Relaxed structures: Al0.875Ga0.125N/Al0.25Ga0.75N on AlN(0001)

Each layer is strained to the substrate's lattice, and an alloy is one quasirandom cell.

A superlattice of the two layers (Al28Ga20N48), relaxed in r2SCAN:
96
Lattice="6.204 0 0 -3.102 5.3728 0 0 0 30.5731" pbc="T T T"
N 0 3.578 0.612
N 1.548 0.897 0.667
N 4.654 0.897 0.673
N 3.101 3.581 0.678
Al -1.545 4.475 1.245
Al 0 1.796 1.253
Al 3.1 1.789 1.259
Al 1.543 4.474 1.251
N 0.001 1.793 3.142
N 3.099 1.788 3.145
N -1.548 4.478 3.134
N 1.546 4.476 3.146
Al 1.55 0.893 3.749
Al 4.652 0.898 3.744
Al -0.005 3.581 3.745
Al 3.105 3.581 3.736
N 1.549 0.892 5.645
N 4.653 0.934 5.633
N -0.038 3.563 5.628
N 3.138 3.564 5.622
Al 0.002 1.792 6.249
Al 3.098 1.793 6.247
Al -1.553 4.478 6.257
Ga 1.551 4.473 6.258
N 0.033 1.811 8.139
N 3.066 1.812 8.138
N 1.55 4.438 8.2
N -1.553 4.477 8.16
Al 1.55 0.895 8.766
Ga 4.651 0.904 8.787
Al -0.008 3.579 8.779
Al 3.108 3.578 8.782
N 1.551 0.895 10.663
N 4.651 0.897 10.732
N -0.004 3.579 10.671
N 3.104 3.579 10.676
Al 0.006 1.793 11.285
Al 3.094 1.792 11.292
Al -1.551 4.478 11.278
Al 1.549 4.47 11.284
N 0.004 1.791 13.169
N 3.097 1.789 13.181
N -1.549 4.479 13.17
N 1.548 4.474 13.174
Al 1.546 0.895 13.781
Al 4.657 0.895 13.77
Al -0.001 3.578 13.775
Al 3.102 3.583 13.767
N 3.103 3.585 15.645
N 1.514 0.912 15.671
N 4.69 0.913 15.662
N -0.001 3.542 15.661
Al -0.002 1.793 16.319
Ga 3.104 1.79 16.313
Ga -1.549 4.474 16.329
Ga 1.548 4.477 16.323
N -0.003 1.829 18.223
N 3.104 1.792 18.254
N -1.52 4.456 18.285
N 1.519 4.459 18.274
Ga 1.545 0.9 18.907
Ga 4.658 0.897 18.917
Al 0.003 3.575 18.899
Ga 3.099 3.582 18.928
N 0.037 3.599 20.794
N 1.586 0.918 20.855
N 4.622 0.878 20.877
N 3.07 3.562 20.887
Ga 0.001 1.798 21.486
Al 3.106 1.791 21.49
Ga -1.54 4.474 21.484
Al 1.546 4.476 21.477
N 0.001 1.794 23.429
N 3.104 1.788 23.385
N -1.544 4.478 23.434
N 1.547 4.478 23.374
Ga 1.555 0.9 24.091
Ga 4.652 0.892 24.08
Ga 0.009 3.584 24.093
Ga 3.096 3.581 24.068
N 4.688 0.912 26.043
N 0.003 3.544 26.044
N 3.1 3.584 26.02
N 1.517 0.915 26.05
Al 0 1.794 26.685
Ga 3.104 1.79 26.685
Ga -1.548 4.476 26.691
Ga 1.549 4.478 26.697
N -0.001 1.832 28.59
N 3.103 1.792 28.629
N -1.517 4.458 28.649
N 1.517 4.459 28.653
Ga 1.543 0.9 29.283
Ga 4.661 0.9 29.287
Al 0 3.575 29.278
Ga 3.102 3.584 29.297

A superlattice of the two layers (Al28Ga20N48), relaxed in r2SCAN:
96
Lattice="6.204 0 0 -3.102 5.3728 0 0 0 30.5731" pbc="T T T"
N 3.1 1.788 0.605
N 1.547 4.476 0.605
N 0.003 1.793 0.66
N -1.547 4.479 0.652
Al 1.557 0.897 1.236
Al 4.648 0.895 1.22
Al 0.002 3.585 1.234
Al 3.1 3.579 1.214
N 1.553 0.894 3.13
N 4.651 0.933 3.112
N -0.033 3.565 3.114
N 3.136 3.562 3.102
Al 0.003 1.792 3.728
Al 3.099 1.793 3.731
Al -1.552 4.478 3.738
Ga 1.553 4.475 3.745
N 0.034 1.811 5.619
N 3.068 1.813 5.62
N -1.552 4.477 5.64
N 1.552 4.439 5.685
Al 1.551 0.895 6.246
Ga 4.653 0.905 6.27
Al -0.008 3.578 6.26
Al 3.11 3.578 6.262
N 1.551 0.896 8.142
N 4.652 0.898 8.216
N -0.003 3.579 8.153
N 3.104 3.579 8.154
Al 0.008 1.793 8.768
Al 3.093 1.793 8.77
Al -1.551 4.479 8.756
Al 1.551 4.469 8.765
N -1.551 4.481 10.645
N 0.006 1.79 10.653
N 3.095 1.79 10.657
N 1.551 4.473 10.657
Al 4.654 0.897 11.247
Al 1.549 0.893 11.267
Al -0.004 3.58 11.252
Al 3.105 3.582 11.253
N 4.656 0.933 13.135
N -0.036 3.562 13.135
N 3.137 3.565 13.139
N 1.548 0.892 13.164
Al 3.103 1.791 13.749
Al -0.001 1.792 13.766
Al -1.55 4.475 13.768
Ga 1.549 4.476 13.772
N 3.104 1.792 15.631
N -0.003 1.829 15.662
N -1.519 4.455 15.664
N 1.52 4.458 15.715
Ga 1.553 0.896 16.317
Ga 4.65 0.902 16.337
Al -0.005 3.579 16.322
Ga 3.107 3.575 16.339
N 0.032 3.6 18.215
N 1.587 0.916 18.268
N 4.618 0.879 18.296
N 3.071 3.56 18.3
Ga 0.001 1.798 18.902
Al 3.104 1.79 18.91
Ga -1.543 4.475 18.906
Al 1.545 4.475 18.888
N 0.001 1.793 20.846
N 3.1 1.787 20.804
N 1.544 4.477 20.788
N -1.546 4.478 20.855
Ga 1.553 0.9 21.514
Ga 4.65 0.89 21.495
Ga 0.007 3.583 21.513
Ga 3.093 3.581 21.484
N 3.099 3.585 23.435
N 1.516 0.915 23.473
N 4.688 0.912 23.457
N 0.002 3.544 23.465
Al -0.003 1.793 24.105
Ga 3.105 1.791 24.1
Ga -1.55 4.475 24.114
Ga 1.55 4.478 24.116
N -0.005 1.831 26.011
N 3.105 1.794 26.042
N -1.521 4.456 26.073
N 1.52 4.46 26.068
Ga 1.545 0.902 26.692
Ga 4.658 0.898 26.708
Al 0.002 3.576 26.69
Ga 3.098 3.582 26.721
N 1.585 0.919 28.641
N 0.037 3.599 28.586
N 4.621 0.878 28.671
N 3.068 3.562 28.679
Ga 0.002 1.798 29.283
Al 3.103 1.791 29.282
Ga -1.542 4.476 29.275
Al 1.546 4.475 29.274
